Relaxed structures: Ni(001) on KTaO3(110) (cubic perovskite structure)

The metal film is strained to fit the substrate, and the learned potential PET-MAD placed it. DFT then relaxed the substrate's upper half and the film's two nearest planes, with the rest of the film rigid.

The interface (12 K, 60 Ni, 36 O and 12 Ta atoms), relaxed in r2SCAN+rVV10:
120
Lattice="0 -7.9619 0 11.2599 -3.981 0 0 0 25.9722" pbc="T T F"
O 9.596 -9.952 5.5
O 3.966 -5.971 5.5
O 9.596 -5.971 5.5
O 3.966 -1.99 5.5
K 5.503 -7.962 6.348
K 11.133 -7.962 6.348
K 5.503 -3.981 6.348
K 11.133 -3.981 6.348
O 2.519 -7.962 6.815
O 8.149 -7.962 6.815
O 2.519 -3.981 6.815
O 8.149 -3.981 6.815
Ta 8.5 -9.953 6.911
Ta 2.87 -5.972 6.911
Ta 8.5 -5.972 6.911
Ta 2.87 -1.991 6.911
O 6.776 -9.952 8.116
O 1.146 -5.971 8.116
O 6.776 -5.971 8.116
O 1.146 -1.99 8.116
O 9.688 -9.952 8.311
O 4.059 -5.971 8.311
O 9.688 -5.971 8.311
O 4.059 -1.99 8.311
K 2.815 -7.962 9.638
O 5.63 -7.962 9.638
K 8.445 -7.962 9.638
Ta 0 -5.971 9.638
Ta 5.63 -5.971 9.638
O 0 -3.981 9.638
K 2.815 -3.981 9.638
O 5.63 -3.981 9.638
K 8.445 -3.981 9.638
Ta 0 -1.991 9.638
Ta 5.63 -1.991 9.638
O 0 0 9.638
O 9.715 -9.948 11.008
O 4.096 -6.006 11.025
O 9.731 -5.942 11.009
O 4.097 -1.994 11.01
O 6.886 -9.941 11.112
O 1.263 -6.006 11.1
O 6.907 -5.937 11.107
O 1.25 -2.016 11.107
K 11.204 -11.89 12.432
Ta 8.478 -9.934 12.445
O 2.623 -8.009 12.447
O 8.305 -7.922 12.407
Ta 2.838 -5.967 12.45
Ta 8.495 -5.963 12.447
O 2.669 -4.032 12.376
Ta 2.82 -1.988 12.39
K 5.59 -7.994 12.47
K 11.216 -7.96 12.473
K 5.565 -3.997 12.503
O 8.286 -3.934 12.493
O 9.941 -5.851 13.68
O 9.813 -9.798 13.761
O 4.17 -6.199 13.774
O 4.088 -2.136 13.753
Ni 8.771 -6.036 15.184
Ni 11.126 -5.301 15.184
Ni 3.547 -5.101 15.239
Ni 2.78 -2.706 15.168
Ni 10.395 -10.846 15.269
Ni 7.34 -9.164 15.298
Ni 9.614 -8.435 15.254
Ni 2.014 -8.318 15.274
Ni 4.336 -7.531 15.269
Ni 6.611 -6.8 15.339
Ni 1.348 -5.979 15.281
Ni 8.031 -3.574 15.296
Ni 5.183 -1.997 15.259
Ni 5.866 -4.423 15.434
Ni 0.644 -3.65 15.383
Ni 8.851 -10.003 16.989
Ni 11.108 -9.189 17.003
Ni 3.584 -9.134 16.962
Ni 5.831 -8.364 16.997
Ni 0.564 -7.597 16.989
Ni 8.114 -7.617 16.986
Ni 2.822 -6.786 16.99
Ni 10.34 -6.824 16.975
Ni 5.08 -5.989 17.012
Ni 7.379 -5.229 17.008
Ni 2.121 -4.406 17.001
Ni 9.598 -4.425 16.959
Ni 4.318 -3.576 16.984
Ni 6.588 -2.796 17.018
Ni 1.343 -1.998 16.985
Ni 10.345 -10.776 18.752
Ni 7.342 -9.183 18.752
Ni 2.087 -8.387 18.752
Ni 9.594 -8.387 18.752
Ni 4.339 -7.591 18.752
Ni 6.591 -6.795 18.752
Ni 1.337 -5.999 18.752
Ni 8.843 -5.999 18.752
Ni 3.589 -5.202 18.752
Ni 11.095 -5.202 18.752
Ni 5.841 -4.406 18.752
Ni 0.586 -3.61 18.752
Ni 8.093 -3.61 18.752
Ni 2.838 -2.814 18.752
Ni 5.09 -2.018 18.752
Ni 8.843 -9.98 20.485
Ni 3.589 -9.183 20.485
Ni 11.095 -9.183 20.485
Ni 5.841 -8.387 20.485
Ni 0.586 -7.591 20.485
Ni 8.093 -7.591 20.485
Ni 2.838 -6.795 20.485
Ni 10.345 -6.795 20.485
Ni 5.09 -5.999 20.485
Ni 7.342 -5.202 20.485
Ni 2.087 -4.406 20.485
Ni 9.594 -4.406 20.485
Ni 4.339 -3.61 20.485
Ni 6.591 -2.814 20.485
Ni 1.337 -2.018 20.485

The substrate's slab alone (12 K, 36 O and 12 Ta atoms), relaxed in r2SCAN+rVV10:
60
Lattice="0 -7.9619 0 11.2599 -3.981 0 0 0 25.9722" pbc="T T F"
O 9.596 -9.952 5.5
O 3.966 -5.971 5.5
O 9.596 -5.971 5.5
O 3.966 -1.99 5.5
K 5.503 -7.962 6.348
K 11.133 -7.962 6.348
K 5.503 -3.981 6.348
K 11.133 -3.981 6.348
O 2.519 -7.962 6.815
O 8.149 -7.962 6.815
O 2.519 -3.981 6.815
O 8.149 -3.981 6.815
Ta 8.5 -9.953 6.911
Ta 2.87 -5.972 6.911
Ta 8.5 -5.972 6.911
Ta 2.87 -1.991 6.911
O 6.776 -9.952 8.116
O 1.146 -5.971 8.116
O 6.776 -5.971 8.116
O 1.146 -1.99 8.116
O 9.688 -9.952 8.311
O 4.059 -5.971 8.311
O 9.688 -5.971 8.311
O 4.059 -1.99 8.311
K 2.815 -7.962 9.638
O 5.63 -7.962 9.638
K 8.445 -7.962 9.638
Ta 0 -5.971 9.638
Ta 5.63 -5.971 9.638
O 0 -3.981 9.638
K 2.815 -3.981 9.638
O 5.63 -3.981 9.638
K 8.445 -3.981 9.638
Ta 0 -1.991 9.638
Ta 5.63 -1.991 9.638
O 0 0 9.638
O 9.685 -9.952 10.961
O 4.056 -5.971 10.961
O 9.685 -5.971 10.961
O 4.056 -1.99 10.961
O 6.771 -9.952 11.164
O 1.141 -5.971 11.164
O 6.771 -5.971 11.164
O 1.141 -1.991 11.164
Ta 8.498 -9.952 12.362
Ta 2.868 -5.971 12.362
Ta 8.498 -5.971 12.362
Ta 2.868 -1.99 12.362
O 2.519 -7.962 12.457
O 8.149 -7.962 12.457
O 2.519 -3.981 12.457
O 8.149 -3.981 12.457
K 5.502 -7.961 12.93
K 11.132 -7.961 12.93
K 5.502 -3.981 12.93
K 11.132 -3.981 12.93
O 9.591 -9.952 13.775
O 3.961 -5.971 13.775
O 9.591 -5.971 13.775
O 3.961 -1.99 13.775

The strained film alone (60 Ni atoms), relaxed in r2SCAN+rVV10:
60
Lattice="0 -7.9619 0 11.2599 -3.981 0 0 0 25.9722" pbc="T T F"
Ni 10.467 -10.918 16
Ni 7.464 -9.326 16
Ni 2.21 -8.529 16
Ni 9.716 -8.529 16
Ni 4.461 -7.733 16
Ni 6.713 -6.937 16
Ni 1.459 -6.141 16
Ni 8.965 -6.141 16
Ni 3.711 -5.345 16
Ni 11.217 -5.345 16
Ni 5.963 -4.548 16
Ni 0.708 -3.752 16
Ni 8.215 -3.752 16
Ni 2.96 -2.956 16
Ni 5.212 -2.16 16
Ni 8.966 -10.122 17.678
Ni 11.217 -9.326 17.678
Ni 5.963 -8.529 17.678
Ni 0.708 -7.733 17.678
Ni 8.215 -7.733 17.678
Ni 2.96 -6.937 17.678
Ni 10.467 -6.937 17.678
Ni 5.212 -6.141 17.678
Ni 7.464 -5.345 17.678
Ni 2.21 -4.548 17.678
Ni 9.716 -4.548 17.678
Ni 4.462 -3.752 17.678
Ni 6.714 -2.956 17.678
Ni 1.459 -2.16 17.678
Ni 3.711 -1.364 17.678
Ni 10.466 -10.919 19.448
Ni 7.463 -9.326 19.448
Ni 2.209 -8.53 19.448
Ni 9.715 -8.53 19.448
Ni 4.461 -7.734 19.448
Ni 6.713 -6.938 19.448
Ni 1.458 -6.142 19.448
Ni 8.965 -6.142 19.448
Ni 3.71 -5.345 19.448
Ni 11.217 -5.345 19.448
Ni 5.962 -4.549 19.448
Ni 0.707 -3.753 19.448
Ni 8.214 -3.753 19.448
Ni 2.959 -2.957 19.448
Ni 5.211 -2.161 19.448
Ni 8.965 -10.123 21.181
Ni 11.217 -9.327 21.181
Ni 5.962 -8.53 21.181
Ni 0.707 -7.734 21.181
Ni 8.214 -7.734 21.181
Ni 2.959 -6.938 21.181
Ni 10.466 -6.938 21.181
Ni 5.211 -6.142 21.181
Ni 7.463 -5.346 21.181
Ni 2.209 -4.549 21.181
Ni 9.715 -4.549 21.181
Ni 4.461 -3.753 21.181
Ni 6.713 -2.957 21.181
Ni 1.458 -2.161 21.181
Ni 3.71 -1.365 21.181
